Relaxed structures: amorphous Si oxynitride with 61% N

A learned potential made each cell by melting and quenching, and DFT then relaxed it at 0 K.

A cell of the glass, with its volume free (N36O24Si39), relaxed in r2SCAN+rVV10:
99
Lattice="10.7312 0 0 0 10.7312 0 0 0 10.7312" pbc="T T T"
Si 0.041 3.603 0.01
Si 5.64 5.889 0.287
N 4.374 9.834 0.312
Si 8.238 4.875 0.41
N 1.066 10.463 0.373
N 5.021 1.834 0.529
Si 0.081 6.485 0.489
N 7.084 3.755 1.031
O 9.434 5.843 1.111
N 0.981 7.775 1.191
N 7.286 9.968 1.292
O 0.306 3.342 1.641
N 5.355 5.847 1.937
Si 1.56 0.321 1.998
N 2.615 1.8 2.022
Si 4.127 9.684 2.038
Si 4.406 1.843 2.119
Si 1.786 3.247 2.235
N 2.457 9.679 2.548
Si 7.153 0.105 2.638
Si 6.921 3.164 2.648
O 4.766 0.334 2.695
O 4.8 8.414 2.729
N 2.604 4.551 2.802
Si 4.369 4.736 2.849
Si 1.328 8.368 2.791
N 7.446 1.652 2.946
N 5.103 3.199 2.889
O 0.472 0.91 3.089
Si 5.313 6.972 3.232
O 0.023 9.098 3.446
N 7.807 4.342 3.551
O 1.756 7.093 3.635
N 6.839 7.132 4.027
O 6.953 9.909 3.979
N 4.224 5.965 4.073
Si 2.522 5.763 4.179
O 10.308 2.998 4.369
Si 10.703 1.433 4.57
Si 7.485 5.641 4.645
Si 8.897 3.723 4.739
Si 7.282 8.59 4.819
Si 10.134 9.5 4.913
N 9.433 0.399 5.162
N 8.964 8.358 5.23
N 9.008 5.295 5.508
O 8.037 2.634 5.597
N 2.026 5.11 5.606
O 1.165 1.318 5.693
O 6.354 5.135 5.688
O 0.623 9.527 5.984
Si 8.287 1.201 6.299
N 6.871 8.67 6.515
N 2.853 7.708 6.557
Si 2.594 6.13 6.735
Si 1.304 0.072 6.758
Si 8.511 8.37 6.866
N 6.79 0.546 7.001
O 2.829 10.398 7.024
O 5.541 3.031 7.125
Si 6.265 4.501 7.151
Si 9.132 5.437 7.23
Si 3.175 8.905 7.621
Si 6.258 9.705 7.749
N 9.075 1.712 7.816
N 7.893 4.381 7.824
O 5.17 5.515 7.82
N 8.819 6.998 7.817
O 10.637 5.131 7.891
Si 6.034 1.743 7.982
N 9.325 9.404 7.959
N 4.759 9.043 8.247
N 0.641 0.295 8.354
N 2.591 5.583 8.41
Si 9.651 0.266 8.558
O 4.951 0.835 8.735
Si 8.375 3.026 8.793
Si 0.994 5.737 8.956
Si 9.48 8.015 9.013
Si 4.188 5.573 9.114
N 6.869 2.431 9.324
N 2.555 8.702 9.35
O 6.942 9.678 9.258
N 0.251 7.346 9.591
Si 1.325 0.866 9.798
O 2.875 1.173 9.827
Si 4.232 8.587 9.823
O 0.663 2.326 10.031
O 9.093 0.244 10.089
N 9.198 3.798 10.141
Si 4.349 0.666 10.227
N 4.6 6.951 10.153
N 4.919 4.479 10.258
O 8.842 8.414 10.439
N 0.877 5.092 10.538
Si 1.311 8.762 10.498
Si 5.956 3.116 10.604
O 7.222 6.025 10.56
Si 7.955 9.831 10.556

A cell of the glass, with its volume free (N36O24Si39), relaxed in r2SCAN+rVV10:
99
Lattice="10.3446 0 0 0 10.3446 0 0 0 10.3446" pbc="T T T"
Si 9.963 3.226 0.046
Si 7.17 2.773 0.055
N 7.016 0.862 0.23
N 9.63 10.185 0.169
Si 5.653 5.285 0.312
O 3.077 3.098 0.39
O 4.286 0.465 0.466
N 9.266 4.747 0.504
N 7.088 6.185 0.565
Si 9.445 8.475 0.564
Si 1.865 6.913 0.75
O 1.849 10.186 0.709
N 3.442 7.621 1.042
Si 0.482 0.518 1.217
O 1.963 5.357 1.362
N 0.479 7.785 1.361
N 0.064 2.199 1.462
O 7.279 3.436 1.559
Si 3.016 4.166 1.564
O 4.637 4.941 1.6
N 8.038 8.7 1.574
Si 7.45 10.332 1.835
Si 7.083 7.283 1.889
Si 8.354 4.684 2.059
O 5.555 7.373 2.345
O 5.936 10.086 2.272
Si 3.896 7.76 2.832
N 0.498 10.182 2.77
N 8.132 1.076 2.93
N 7.875 6.126 2.899
Si 0.738 8.462 2.884
Si 9.445 2.196 2.955
N 3.335 3.665 3.145
O 2.27 8.195 3.245
O 3.929 1.089 3.272
N 9.131 3.826 3.347
Si 4.51 4.908 3.402
Si 5.109 0.054 3.621
N 3.672 6.294 3.809
O 9.883 8.006 3.893
N 4.538 8.908 4.093
Si 3.357 2.291 4.183
N 5.978 4.609 4.16
Si 0.767 0.447 4.295
Si 7.132 5.904 4.407
O 6.108 0.8 4.632
N 9.788 1.602 4.621
Si 7.743 1.151 4.704
N 1.853 1.758 4.704
O 6.376 7.168 5.017
Si 8.878 3.87 5.098
Si 2.789 6.481 5.303
N 7.55 2.744 5.452
N 4.355 2.806 5.497
Si 5.972 3.499 5.509
N 1.091 6.762 5.504
Si 5.146 8.119 5.464
Si 10.283 8.103 5.487
N 0.849 9.57 5.453
N 8.261 5.384 5.57
O 8.158 10.254 5.667
Si 0.624 2.267 5.804
N 0.058 3.839 5.959
N 2.603 4.986 6.208
O 3.848 7.396 6.17
Si 0.899 5.301 6.425
N 8.756 7.927 6.505
Si 3.81 3.915 6.726
N 5.847 9.01 6.774
Si 7.657 9.273 6.839
O 3.171 10.227 6.781
N 5.448 4.476 6.898
Si 8.653 6.26 7.007
Si 1.486 10.027 6.998
O 0.816 1.279 7.09
Si 4.486 9.751 7.629
N 10.257 5.964 7.666
N 0.871 8.879 8.008
O 3.242 3.367 8.121
Si 6.031 5.092 8.334
N 7.641 5.701 8.28
O 8.035 10.092 8.251
O 5.352 0.552 8.472
Si 0.427 7.402 8.584
N 3.646 8.962 8.979
O 2.474 1.138 9.053
Si 2.405 2.72 9.297
O 0.89 3.277 9.391
N 4.914 6.149 9.352
Si 8.5 0.645 9.51
O 1.629 6.734 9.51
N 8.672 2.38 9.578
N 9.287 7.438 9.587
N 6.093 3.908 9.687
Si 8.426 5.973 9.826
Si 4.452 7.761 9.934
Si 5.604 0.002 10.005
Si 3 10.25 9.967
O 5.845 8.716 10.149

A cell of the glass, with its volume free (N38O23Si40), relaxed in r2SCAN+rVV10:
101
Lattice="10.7053 0 0 0 10.7053 0 0 0 10.7053" pbc="T T T"
N 9.26 2.63 0.013
N 7.378 7.998 0.033
O 0.536 0.741 0.31
Si 2.14 0.41 0.707
Si 8.997 4.214 0.737
N 7.325 4.935 0.704
Si 9.78 1.2 0.849
Si 7.206 9.627 0.753
Si 2.065 7.567 0.976
N 8.547 0.007 1.091
Si 7.334 6.658 1.234
N 1.944 9.362 1.264
Si 10.063 7.703 1.498
Si 4.572 6.057 1.618
N 2.782 1.325 1.932
O 0.764 7.013 1.868
N 3.349 7.147 2.002
N 8.773 6.787 2.095
N 5.965 6.918 2.26
O 9.932 1.642 2.406
N 9.452 4.192 2.438
O 4.185 4.719 2.513
N 10.122 9.084 2.486
N 7.129 9.352 2.515
Si 8.733 10.056 2.688
Si 1.08 9.427 2.803
Si 1.97 1.463 3.304
Si 9.129 5.643 3.288
Si 10.076 2.914 3.383
Si 6.11 8.3 3.393
Si 3.256 7.725 3.581
O 1.168 0.095 3.682
N 1.037 2.882 3.719
N 4.475 8.873 3.943
N 1.674 8.253 3.953
O 9.061 0.045 4.108
Si 4.258 4.772 4.103
O 7.809 5.427 4.197
O 10.343 6.168 4.194
O 5.63 4.021 4.506
O 4.242 6.456 4.477
O 2.927 1.909 4.863
O 9.326 2.905 4.862
Si 0.566 7.301 4.929
O 3 4.397 4.998
N 6.705 7.849 5.024
Si 1.887 3.272 5.1
Si 6.806 4.844 5.284
Si 4.136 9.563 5.548
N 5.125 0.303 5.575
Si 9.502 10.212 5.576
Si 5.268 7.139 5.75
N 9.84 8.378 5.712
N 1.584 6.59 5.968
O 7.342 1.764 6.081
Si 8.01 8.309 6.14
Si 3.727 1.133 6.166
N 7.895 9.989 6.186
Si 8.527 2.832 6.293
N 2.804 10.406 6.251
N 0.001 0.374 6.367
Si 6.619 0.369 6.375
O 1.037 3.149 6.433
N 5.848 5.754 6.418
N 7.671 4.22 6.592
N 4.322 8.243 6.583
Si 0.299 1.884 7.2
Si 1.392 10.357 7.24
O 3.827 2.041 7.481
Si 1.776 6.952 7.544
Si 10.219 7.909 7.591
N 9.504 2.541 7.69
Si 6.602 4.943 7.719
N 8.488 7.904 7.798
N 1.013 8.776 7.76
O 6.114 0.217 7.944
N 1.455 1.183 8.199
N 0.218 6.468 8.269
N 3.301 6.465 8.271
Si 4.308 7.886 8.326
O 5.957 7.919 8.38
O 5.604 4.122 8.743
Si 2.812 2.148 8.882
N 7.266 5.806 9.012
Si 7.36 7.484 9.055
O 8.565 0.435 9.179
Si 8.771 2.119 9.168
O 7.125 2.3 9.207
Si 6.916 0.668 9.26
N 2.673 3.732 9.359
N 3.795 8.896 9.524
Si 3.113 5.317 9.65
Si 0.229 6.319 9.957
Si 4.403 10.316 9.958
N 3.275 0.844 10.065
Si 6.156 4.966 10.083
N 1.89 6.341 10.47
N 6.06 10.55 10.498
O 10.016 5.125 10.564
O 10.179 7.706 10.562
N 4.657 5.591 10.676
